Relaxed structures: Fm-3m NbC(100) on R-3 BaSnF6(10-10)

5 cells of NbC(100) on 1 of BaSnF6(10-10), with [031] along [0001]; the film is strained by +3.5% and +3.4% in the plane and −1.1% along its normal. The learned potential PET-MAD placed the film on the substrate, for up to three pairs of terminations. DFT then relaxed up to 6 Å on each side of the interface, with the rest of the substrate held and the rest of the film rigid, and the same atoms of each slab alone.

The interface (9 Ba, 30 C, 54 F, 30 Nb and 9 Sn atoms), relaxed in r2SCAN+rVV10:
132
Lattice="7.3183 0 0 0 7.32 0 0 0 46.08" pbc="T T F"
F 4.751 7.032 6.766
F 0.139 1.068 7.121
F 0.073 5.905 7.841
Sn 6.116 0.057 8.142
Ba 2.408 7.28 8.352
F 4.872 1.552 8.621
F 7.182 3.288 8.947
F 2.455 4.726 9.172
F 4.919 6.193 9.249
F 7.251 0.455 9.745
F 2.405 2.183 9.823
Sn 1.196 3.681 10.308
Ba 4.909 3.658 10.387
F 0.045 5.209 10.796
F 2.436 6.918 11.015
F 4.852 1.095 11.396
F 0.043 2.609 11.517
F 2.478 4.051 11.774
F 4.881 5.833 12.101
Sn 3.655 0.002 12.524
Ba 7.302 0.028 12.466
F 2.428 1.502 12.9
F 4.867 3.245 13.131
F 0.012 4.747 13.519
F 2.428 6.233 13.62
F 4.891 0.415 14.007
F 0.012 2.158 14.238
Ba 2.439 3.66 14.626
Sn 6.099 3.66 14.626
F 4.867 5.162 15.014
F 7.307 6.905 15.244
F 2.451 1.087 15.632
F 4.867 2.573 15.732
F 0.012 4.075 16.12
F 2.451 5.818 16.351
Sn 1.22 0 16.739
Ba 4.879 0 16.739
F 7.307 1.502 17.127
F 2.428 3.245 17.357
F 4.891 4.747 17.745
F 7.307 6.233 17.846
F 2.451 0.415 18.233
F 4.891 2.158 18.464
Ba 0 3.66 18.852
Sn 3.659 3.66 18.852
F 2.428 5.162 19.24
F 4.867 6.905 19.47
F 0.012 1.087 19.858
F 2.428 2.573 19.959
F 4.891 4.075 20.347
F 0.105 5.857 20.556
Ba 2.499 0.006 20.968
Sn 6.126 7.285 20.951
F 4.844 1.413 21.406
F 7.231 3.45 21.701
F 2.536 4.779 21.925
F 5.057 6.122 22.1
F 0.064 0.599 22.326
F 2.171 2.185 22.751
Sn 1.208 3.932 23.098
Ba 4.78 3.455 23.239
F 0.301 5.605 23.498
F 3.104 6.885 23.856
F 5.186 0.934 24.309
F 7.213 3.077 24.338
F 2.503 3.976 24.542
Ba 0.824 0.658 24.77
F 4.832 5.045 25.36
Sn 4.182 6.969 25.601
F 3.178 1.51 25.878
F 2.099 6.16 26.029
F 6.292 7.072 26.105
C 4.123 6.793 27.867
C 1.139 0.984 28.028
C 5.597 2.419 28.007
C 2.609 3.845 28.02
Nb 3.263 1.746 28.125
Nb 4.92 4.546 28.149
C 7.06 5.259 28.08
Nb 1.865 5.913 28.127
Nb 6.361 0.319 28.164
Nb 0.429 3.138 28.194
C 3.362 1.661 30.235
C 0.436 3.127 30.237
C 4.843 4.599 30.216
C 1.917 6.049 30.246
C 6.289 0.206 30.256
Nb 1.183 0.91 30.269
Nb 5.526 2.387 30.274
Nb 2.652 3.864 30.282
Nb 7.052 5.349 30.287
Nb 4.085 6.793 30.266
Nb 3.357 1.67 32.443
Nb 4.844 4.582 32.434
C 4.099 6.789 32.436
Nb 6.303 0.212 32.455
C 1.169 0.932 32.479
C 5.563 2.398 32.478
Nb 0.443 3.127 32.462
C 2.639 3.857 32.481
C 7.029 5.324 32.485
Nb 1.897 6.046 32.45
C 6.295 0.2 34.673
Nb 1.172 0.931 34.673
C 3.368 1.663 34.673
Nb 5.563 2.396 34.673
C 0.44 3.127 34.673
Nb 2.636 3.86 34.673
C 4.831 4.591 34.673
Nb 7.027 5.324 34.673
C 1.904 6.056 34.673
Nb 4.1 6.787 34.673
Nb 6.297 0.198 36.853
C 1.174 0.931 36.913
Nb 3.369 1.662 36.853
C 5.565 2.395 36.913
Nb 0.442 3.126 36.853
C 2.638 3.859 36.913
Nb 4.833 4.59 36.853
C 7.029 5.323 36.913
Nb 1.906 6.054 36.853
C 4.101 6.787 36.913
Nb 1.175 0.928 38.949
Nb 5.566 2.392 38.949
Nb 2.638 3.856 38.949
Nb 7.029 5.32 38.949
Nb 4.102 6.784 38.949
C 6.299 0.201 39.14
C 3.372 1.665 39.14
C 0.445 3.129 39.14
C 4.836 4.593 39.14
C 1.908 6.057 39.14

The strained slab of Fm-3m NbC(100) alone (30 C and 30 Nb atoms), relaxed in r2SCAN+rVV10:
60
Lattice="7.3183 0 0 0 7.32 0 0 0 25.6" pbc="T T F"
C 1.207 0.969 7.257
C 5.598 2.433 7.257
C 2.671 3.897 7.257
C 7.062 5.361 7.257
C 4.134 6.825 7.257
Nb 6.33 0.237 7.406
Nb 3.402 1.701 7.406
Nb 0.475 3.165 7.406
Nb 4.866 4.629 7.406
Nb 1.939 6.093 7.406
C 6.33 0.237 9.452
Nb 1.207 0.969 9.514
C 3.403 1.701 9.452
Nb 5.598 2.433 9.514
C 0.475 3.165 9.452
Nb 2.67 3.897 9.514
C 4.866 4.629 9.452
Nb 7.061 5.361 9.514
C 1.939 6.093 9.452
Nb 4.134 6.825 9.514
Nb 6.328 0.237 11.679
C 1.205 0.969 11.714
Nb 3.401 1.701 11.679
C 5.596 2.433 11.714
Nb 0.473 3.165 11.679
C 2.669 3.897 11.714
Nb 4.864 4.629 11.679
C 7.06 5.361 11.714
Nb 1.937 6.093 11.679
C 4.132 6.825 11.714
C 6.33 0.237 13.906
Nb 1.207 0.969 13.906
C 3.403 1.701 13.906
Nb 5.598 2.433 13.906
C 0.476 3.165 13.906
Nb 2.671 3.897 13.906
C 4.867 4.629 13.906
Nb 7.062 5.361 13.906
C 1.939 6.093 13.906
Nb 4.135 6.825 13.906
Nb 6.332 0.236 16.085
C 1.209 0.969 16.145
Nb 3.405 1.7 16.085
C 5.6 2.433 16.145
Nb 0.477 3.164 16.085
C 2.673 3.897 16.145
Nb 4.868 4.628 16.085
C 7.064 5.361 16.145
Nb 1.941 6.092 16.085
C 4.136 6.825 16.145
Nb 1.21 0.966 18.181
Nb 5.601 2.429 18.181
Nb 2.674 3.893 18.181
Nb 7.065 5.357 18.181
Nb 4.137 6.821 18.181
C 6.334 0.238 18.372
C 3.407 1.702 18.372
C 0.48 3.166 18.372
C 4.871 4.63 18.372
C 1.943 6.094 18.372
